Relaxed crystal structures

CsMgPO4·6H2O (F-43m), relaxed in r2SCAN:
{"group": "F-43m", "cell": {"a": 10.019}, "sites": [["Cs", "4a", 0, 0, 0], ["Mg", "4c", 0.25, 0.25, 0.25], ["H", "48h", 0.1922, 0.1922, 0.5117], ["P", "4b", 0.5, 0.5, 0.5], ["O", "16e", 0.5891, 0.5891, 0.5891], ["O", "24g", 0.0439, 0.25, 0.25]]}

Li13MgO6(PO4) (P-4), relaxed in r2SCAN:
{"group": "P-4", "cell": {"a": 7.178, "c": 4.626}, "sites": [["P", "1a", 0, 0, 0], ["Mg", "1c", 0.5, 0.5, 0], ["Li", "1d", 0.5, 0.5, 0.5], ["Li", "4h", 0.3752, 0.1455, -0.0689], ["Li", "4h", 0.4305, 0.2086, 0.4664], ["Li", "4h", 0.2774, 0.8998, 0.4766], ["O", "4h", 0.1599, 0.0745, 0.1964], ["O", "4h", 0.3227, 0.3797, 0.7355], ["O", "2g", 0, 0.5, 0.3469]]}

K13Mg(PO4)Te6 (R-3m), relaxed in r2SCAN:
{"group": "R-3m", "cell": {"a": 5.698, "c": 196.099}, "sites": [["K", "6c", 0, 0, 0.015], ["K", "6c", 0, 0, 0.0507], ["K", "6c", 0, 0, 0.0875], ["K", "6c", 0, 0, 0.1238], ["K", "6c", 0, 0, 0.1607], ["K", "6c", 0, 0, 0.197], ["K", "6c", 0, 0, 0.2339], ["K", "6c", 0, 0, 0.2702], ["K", "6c", 0, 0, 0.3076], ["K", "6c", 0, 0, 0.372], ["K", "6c", 0, 0, 0.4084], ["K", "6c", 0, 0, 0.4453], ["K", "6c", 0, 0, 0.4816], ["Mg", "6c", 0, 0, 0.3417], ["P", "6c", 0, 0, 0.3243], ["O", "6c", 0, 0, 0.332], ["O", "18h", 0.1467, 0.8533, 0.3214], ["Te", "6c", 0, 0, 0.0325], ["Te", "6c", 0, 0, 0.1057], ["Te", "6c", 0, 0, 0.1789], ["Te", "6c", 0, 0, 0.2521], ["Te", "6c", 0, 0, 0.3902], ["Te", "6c", 0, 0, 0.4634]]}

Cs3Mg(PH2)2(PO4) (P-1), relaxed in r2SCAN:
{"group": "P-1", "cell": {"a": 5.574, "b": 5.647, "c": 25.198, "alpha": 83.55, "beta": 98.29, "gamma": 120.46}, "sites": [["Cs", "1a", 0, 0, 0], ["Cs", "1h", 0.5, 0.5, 0.5], ["Cs", "2i", 0.099, 0.9627, 0.1728], ["Cs", "2i", 0.7914, 0.2267, 0.3373], ["Mg", "2i", 0.369, 0.6496, 0.0682], ["P", "2i", 0.7013, 0.3143, 0.071], ["P", "2i", 0.4391, 0.5921, 0.2546], ["P", "2i", 0.15, 0.8667, 0.4161], ["O", "2i", 0.3294, 0.6685, 0.9908], ["O", "2i", 0.6188, 0.5072, 0.0917], ["O", "2i", 0.5083, 0.0163, 0.091], ["O", "2i", 0.0062, 0.401, 0.092], ["H", "2i", 0.4752, 0.6365, 0.1986], ["H", "2i", 0.1421, 0.4491, 0.2423], ["H", "2i", 0.8518, 0.7216, 0.4066], ["H", "2i", 0.1713, -0.094, 0.3596]]}

CsPH2 (Imm2), relaxed in r2SCAN:
{"group": "Imm2", "cell": {"a": 5.969, "b": 4.712, "c": 7.647}, "sites": [["Cs", "2a", 0, 0, 0], ["P", "2a", 0, 0, 0.4815], ["H", "4d", 0, 0.2192, 0.6104]]}

Rb3Mg(PH2)2(PO4) (P-1), relaxed in r2SCAN:
{"group": "P-1", "cell": {"a": 5.387, "b": 5.46, "c": 23.923, "alpha": 83.61, "beta": 99.28, "gamma": 120.31}, "sites": [["Rb", "1a", 0, 0, 0], ["Rb", "1h", 0.5, 0.5, 0.5], ["Rb", "2i", 0.1164, 0.9699, 0.1801], ["Rb", "2i", 0.7963, 0.2279, 0.3417], ["Mg", "2i", 0.3785, 0.6527, 0.0725], ["P", "2i", 0.7099, 0.3168, 0.0743], ["P", "2i", 0.4587, 0.6003, 0.2606], ["P", "2i", 0.1568, 0.8692, 0.4186], ["O", "2i", 0.3307, 0.6691, 0.9908], ["O", "2i", 0.6783, 0.5533, 0.0963], ["O", "2i", 0.4782, 0.024, 0.0954], ["O", "2i", 0.0134, 0.3576, 0.0957], ["H", "2i", 0.4906, 0.6399, 0.2016], ["H", "2i", 0.1502, 0.4555, 0.2474], ["H", "2i", 0.8478, 0.7222, 0.408], ["H", "2i", 0.174, 0.9065, 0.359]]}

Cs3Mg(PH2)2(PO4) (P21), relaxed in r2SCAN:
{"group": "P2_1", "cell": {"a": 5.699, "b": 22.603, "c": 5.784, "beta": 120.44}, "sites": [["Cs", "2a", 0.3283, 0.092, 0.665], ["Cs", "2a", 0.3136, 0.9166, 0.656], ["Cs", "2a", 0.0786, 0.2857, 0.0397], ["Mg", "2a", 0.6574, 0.0338, 0.3268], ["P", "2a", -0.0138, 0.9914, -0.009], ["P", "2a", 0.6229, 0.1537, 0.3128], ["P", "2a", 0.4169, 0.3334, 0.7086], ["O", "2a", -0.0157, 0.9247, -0.0061], ["O", "2a", 0.865, 0.0177, 0.1574], ["O", "2a", 0.8148, 0.016, 0.7001], ["O", "2a", 0.2792, 0.0163, 0.1104], ["H", "2a", 0.8068, 0.1709, 0.2264], ["H", "2a", 0.806, 0.1703, 0.5839], ["H", "2a", 0.3511, 0.3948, 0.6772], ["H", "2a", 0.1363, 0.3167, 0.5688]]}
